Relaxed point defects in Cu2In2SeS3 (C2)

Each is one defect in a periodic cell, named by the atoms that it adds and removes. Nearby atoms may have rearranged, and its site needn't be the most stable one. Unless it was free, the lattice is the bulk crystal's, which may come from another functional.

One interstitial F atom (Cu12FIn12S18Se6, charge -1), relaxed in r2SCAN:
49
Lattice="-3.8115 8.3863 -5.008 3.8115 8.3863 5.008 4.9406 0 -10.0207" pbc="T T T"
Cu 1.805 8.365 -13.024
S 2.498 6.917 -11.402
S 2.496 12.512 -11.416
Se 4.883 4.307 -10.006
In 2.935 2.611 -9.406
In 3.033 8.269 -9.363
In 3.031 13.865 -9.392
S 1.119 9.725 -8.666
S 1.128 4.246 -8.65
Cu 5.613 11.204 -8.105
Cu 5.576 5.583 -8.024
Cu -0.664 8.38 -8.049
S 3.767 1.174 -7.487
S 3.742 6.835 -7.465
S 3.717 12.357 -7.528
Cu 1.772 11.215 -7.064
Cu 1.836 5.672 -7.031
S 6.376 9.72 -6.557
S -0.008 6.929 -6.408
S -0.035 12.504 -6.401
In 4.385 2.704 -5.672
In 4.364 13.906 -5.669
In 4.445 8.41 -5.574
Se 2.446 4.318 -5.053
Se 2.365 9.944 -5.082
Se 2.443 15.522 -5.038
In 0.545 2.694 -4.381
In 0.541 8.296 -4.397
In 0.567 13.863 -4.4
F 5.059 9.723 -3.923
S 4.908 6.817 -3.65
S -1.373 9.714 -3.637
Cu 3.17 11.213 -3.059
Cu 3.092 5.544 -3.039
S 1.27 1.194 -2.529
S 1.227 6.779 -2.529
S 1.24 12.357 -2.533
Cu -0.648 5.578 -1.998
Cu 5.606 8.367 -2.041
Cu -0.66 11.185 -2.032
S 3.777 9.726 -1.362
In 1.888 13.886 -0.678
In 1.857 2.701 -0.631
In 1.892 8.281 -0.646
Se -0.025 9.908 -0.044
Se -0.013 15.518 -0.026
S 2.451 6.884 1.347
S 2.464 12.549 1.347
Cu 3.198 8.361 2.924

One interstitial F atom (Cu12FIn12S18Se6, charge +1), loosely relaxed in r2SCAN:
49
Lattice="-3.8115 8.3863 -5.008 3.8115 8.3863 5.008 4.9406 0 -10.0207" pbc="T T T"
Cu 2.42 7.96 -13.202
F 0.991 9.386 -12.848
S 2.443 12.5 -11.397
S 2.514 6.796 -11.313
Se 4.967 4.267 -9.969
Se 4.892 9.918 -10.001
In 2.887 2.844 -9.5
In 3.013 8.273 -9.368
In 3.054 13.866 -9.376
S 1.08 9.682 -8.627
Cu 5.595 5.59 -8.005
Cu -0.707 8.361 -8.02
Cu 5.587 11.163 -8.013
S 3.695 6.758 -7.509
S 3.684 12.337 -7.522
S 3.122 1.534 -7.317
Cu 1.78 5.611 -7.034
Cu 1.79 11.149 -7.024
S -0.008 6.914 -6.404
S 6.302 9.701 -6.4
S 0 12.471 -6.378
In 4.394 8.264 -5.657
In 4.261 13.917 -5.692
In 4.337 2.839 -5.463
Se 2.372 4.402 -4.978
Se 2.514 9.908 -5.039
Se 2.384 15.552 -5.025
In 0.678 8.22 -4.398
In 0.518 13.868 -4.376
In 0.529 2.697 -4.34
S 4.81 12.594 -3.651
S 4.916 6.89 -3.631
S -1.178 9.695 -3.632
Cu 3.142 5.569 -2.968
Cu 3.053 11.207 -3.05
S 1.223 1.166 -2.51
S 1.235 6.732 -2.476
S 1.179 12.363 -2.508
Cu -0.625 5.505 -1.96
Cu 5.382 8.422 -1.98
Cu -0.693 11.185 -1.961
S 3.677 9.774 -1.376
In 1.918 13.838 -0.651
In 1.916 2.624 -0.621
In 1.82 8.26 -0.609
Se 0.019 15.482 -0.023
S 2.431 6.92 1.401
S 2.431 12.503 1.399
Cu 3.149 8.386 3.001
